Relaxed surfaces of HfCo15Ga16 (Fm-3m)

Miller indices refer to the conventional cell with roughly a = 11.6 Å. A slab's termination, or an adsorbate's site, needn't be the most stable one. Unless it was free, the lattice is the bulk crystal's, which may come from another functional.

A (110) slab (45 Co, 48 Ga and 3 Hf atoms, net moment 3.5 μB), relaxed in r2SCAN with the first 32 atoms held:
96
Lattice="8.1716 0 0 0 11.6353 0 0 0 25.3525" pbc="T T F"
Co 4.03 0 11.59
Co 8.116 0 11.59
Ga 2.01 1.435 11.585
Ga 6.05 1.435 11.595
Co 8.116 2.909 11.59
Co 4.03 2.982 11.59
Ga 1.853 4.266 11.593
Ga 6.207 4.266 11.588
Hf 4.03 5.818 11.59
Co 8.116 5.818 11.59
Ga 1.853 7.369 11.593
Ga 6.207 7.369 11.588
Co 4.03 8.654 11.59
Co 8.116 8.727 11.59
Ga 2.01 10.201 11.585
Ga 6.05 10.201 11.595
Ga 8.092 1.552 13.499
Ga 8.092 10.084 13.499
Ga 4.007 1.435 13.61
Co 1.959 2.909 13.633
Co 6.045 2.909 13.633
Co 2.011 5.818 13.582
Co 5.976 5.818 13.564
Co 1.959 8.727 13.633
Co 6.045 8.727 13.633
Ga 4.007 10.201 13.61
Co 1.907 0 13.684
Co 6.113 0 13.702
Ga 8.082 4.383 13.656
Ga 8.082 7.252 13.656
Ga 3.998 4.266 13.767
Ga 3.998 7.369 13.767
Ga 2.23 1.693 7.212
Ga 2.23 9.942 7.212
Hf 0.142 0 7.362
Ga 6.04 1.552 7.402
Ga 2.064 4.416 7.419
Ga 2.064 7.22 7.419
Ga 6.04 10.083 7.402
Co 4.054 0 7.513
Co 0.015 2.9 7.524
Co 4.143 2.985 7.52
Ga 6.17 4.434 7.465
Ga 6.17 7.202 7.465
Co 0.015 8.735 7.524
Co 4.143 8.651 7.52
Co 0.041 5.818 7.636
Co 4.115 5.818 7.561
Co 1.912 0 9.426
Ga 4.075 4.261 9.429
Ga 4.075 7.375 9.429
Ga 4.053 1.441 9.51
Ga 8.169 4.377 9.549
Ga 8.169 7.258 9.549
Ga 4.053 10.194 9.51
Co 6.134 0 9.551
Ga 8.129 1.5 9.64
Co 2.021 2.884 9.568
Co 6.134 2.91 9.574
Co 6.134 8.725 9.574
Co 2.021 8.751 9.568
Ga 8.129 10.136 9.64
Co 2.104 5.818 9.678
Co 6.057 5.818 9.698
Co 3.959 0 15.62
Co 8.053 2.843 15.595
Co 3.949 5.818 15.64
Co 8.051 5.818 15.641
Co 8.053 8.792 15.595
Ga 2.067 1.57 15.663
Ga 5.867 1.579 15.673
Co 3.964 2.97 15.697
Ga 1.896 4.365 15.661
Ga 6.035 4.371 15.654
Ga 1.896 7.27 15.661
Ga 6.035 7.265 15.654
Co 3.964 8.665 15.697
Ga 2.067 10.066 15.663
Ga 5.867 10.056 15.673
Hf 8.052 0 15.841
Co 1.848 0 17.59
Co 6.041 0 17.606
Co 1.905 5.818 17.625
Co 5.994 5.818 17.622
Co 1.909 2.936 17.659
Co 5.993 2.951 17.659
Co 1.909 8.699 17.659
Co 5.993 8.685 17.659
Ga 3.949 1.46 17.778
Ga 3.949 4.393 17.776
Ga 8.041 4.37 17.791
Ga 3.949 7.242 17.776
Ga 8.041 7.265 17.791
Ga 3.949 10.175 17.778
Ga 8.033 1.682 18.067
Ga 8.033 9.953 18.067

A (111) slab (30 Co, 32 Ga and 2 Hf atoms, net moment 4.4 μB), relaxed in r2SCAN with the first 28 atoms held:
64
Lattice="8.1716 0 0 -4.0298 7.1089 0 0 0 29.2393" pbc="T T F"
Co -3.974 7.076 12.515
Co -1.907 3.551 12.557
Co 2.059 3.562 12.572
Co 0.112 7.017 12.557
Ga 0.08 2.175 13.297
Ga 4.165 2.335 13.321
Ga -2.065 5.964 13.293
Ga 2.289 5.967 13.297
Co 2.127 1.141 14.187
Co 6.213 1.141 14.187
Hf 0.112 4.696 14.187
Co 4.198 4.696 14.187
Ga 4.174 0.108 15.076
Ga 2.289 3.427 15.08
Ga 6.107 3.425 15.076
Ga -3.941 7.057 15.053
Co 0.112 2.375 15.817
Co -1.835 5.83 15.802
Co 2.131 5.84 15.817
Co 4.198 2.315 15.858
Ga 2.132 1.106 16.702
Ga 6.264 1.112 16.709
Ga 4.231 4.709 16.702
Ga 0.144 4.677 16.86
Co -1.903 3.489 17.53
Co 2.183 3.489 17.53
Co -3.918 7.044 17.53
Co 0.168 7.044 17.53
Hf -4.012 7.099 7.607
Ga 0.035 2.637 8.245
Ga 1.865 5.778 8.245
Ga -1.747 5.779 8.273
Co 6.233 1.129 9.136
Co 1.895 1.081 9.186
Co 0.056 4.728 9.236
Co 4.136 4.928 9.186
Ga 4.068 0.063 9.89
Ga 2.188 3.486 9.855
Ga 6.093 3.538 9.89
Ga -3.986 7.083 10.22
Co 4.152 2.342 10.814
Co 0.032 2.368 10.827
Co 2.098 5.914 10.827
Co -1.942 5.892 10.894
Ga 0.086 4.711 11.519
Ga 2.138 1.185 11.674
Ga 6.144 1.181 11.677
Ga 4.166 4.664 11.674
Ga 0.116 2.292 18.26
Ga -1.903 5.87 18.276
Ga 2.205 5.877 18.26
Ga 4.194 2.317 18.437
Co 2.089 1.111 19.202
Co 6.242 1.124 19.205
Co 0.128 4.686 19.178
Co 4.206 4.744 19.202
Ga 4.152 0.13 20.101
Ga 2.285 3.429 20.07
Ga 6.076 3.432 20.101
Ga -3.961 7.069 20.152
Co 0.06 2.368 20.613
Co 2.111 5.889 20.613
Co -1.893 5.864 20.653
Ga 0.141 4.679 21.545

A (100) slab (30 Co, 32 Ga and 2 Hf atoms, net moment 2.9 μB), relaxed in r2SCAN with the first 24 atoms held:
64
Lattice="8.1716 0 0 0.1121 8.1708 0 0 0 26.5185" pbc="T T F"
Co 0 0 11.766
Co 4.086 0 11.766
Co 2.123 2.094 11.766
Co 6.088 2.112 11.766
Co 0.056 4.085 11.766
Hf 4.142 4.085 11.766
Co 2.195 6.059 11.766
Co 6.161 6.077 11.766
Ga 6.152 0.005 13.201
Ga 8.195 2.02 13.201
Ga 0.089 6.151 13.201
Ga 2.132 8.166 13.201
Ga 4.11 1.909 13.318
Ga 1.965 4.083 13.318
Ga 6.319 4.088 13.318
Ga 4.174 6.262 13.318
Co 4.142 4.085 14.602
Co 0 0 14.748
Co 4.086 0 14.675
Co 2.071 2.043 14.675
Co 6.157 2.043 14.675
Co 0.056 4.085 14.675
Co 2.127 6.128 14.675
Co 6.213 6.128 14.675
Ga 2.066 0.004 7.571
Ga 0.033 2.066 7.571
Ga 8.251 6.105 7.571
Ga 6.217 8.167 7.571
Co 4.086 0 8.755
Co 0.056 4.085 8.755
Co 0 0 8.945
Co 2.05 2.022 8.905
Co 6.205 1.993 8.927
Co 6.234 6.149 8.905
Co 2.078 6.177 8.927
Co 4.142 4.085 9.151
Ga 4.121 1.873 10.13
Ga 1.929 4.094 10.13
Ga 6.354 4.076 10.13
Ga 4.163 6.298 10.13
Ga 2.05 0.005 10.364
Ga 0.033 2.05 10.364
Ga 8.25 6.121 10.364
Ga 6.234 8.165 10.364
Ga 2.09 0.001 16.126
Ga 4.111 2.044 16.084
Ga 0.03 2.09 16.126
Ga 2.1 4.082 16.084
Ga 6.184 4.088 16.084
Ga 4.173 6.127 16.084
Ga 8.254 6.081 16.126
Ga 6.193 8.17 16.126
Co 4.086 0 17.527
Co 2.032 2.004 17.524
Co 6.18 2.02 17.488
Co 0.056 4.085 17.527
Co 4.142 4.085 17.454
Co 2.104 6.151 17.488
Co 6.252 6.167 17.524
Hf 0 0 17.979
Ga 4.113 2.011 18.784
Ga 2.067 4.085 18.784
Ga 6.217 4.085 18.784
Ga 4.17 6.16 18.784
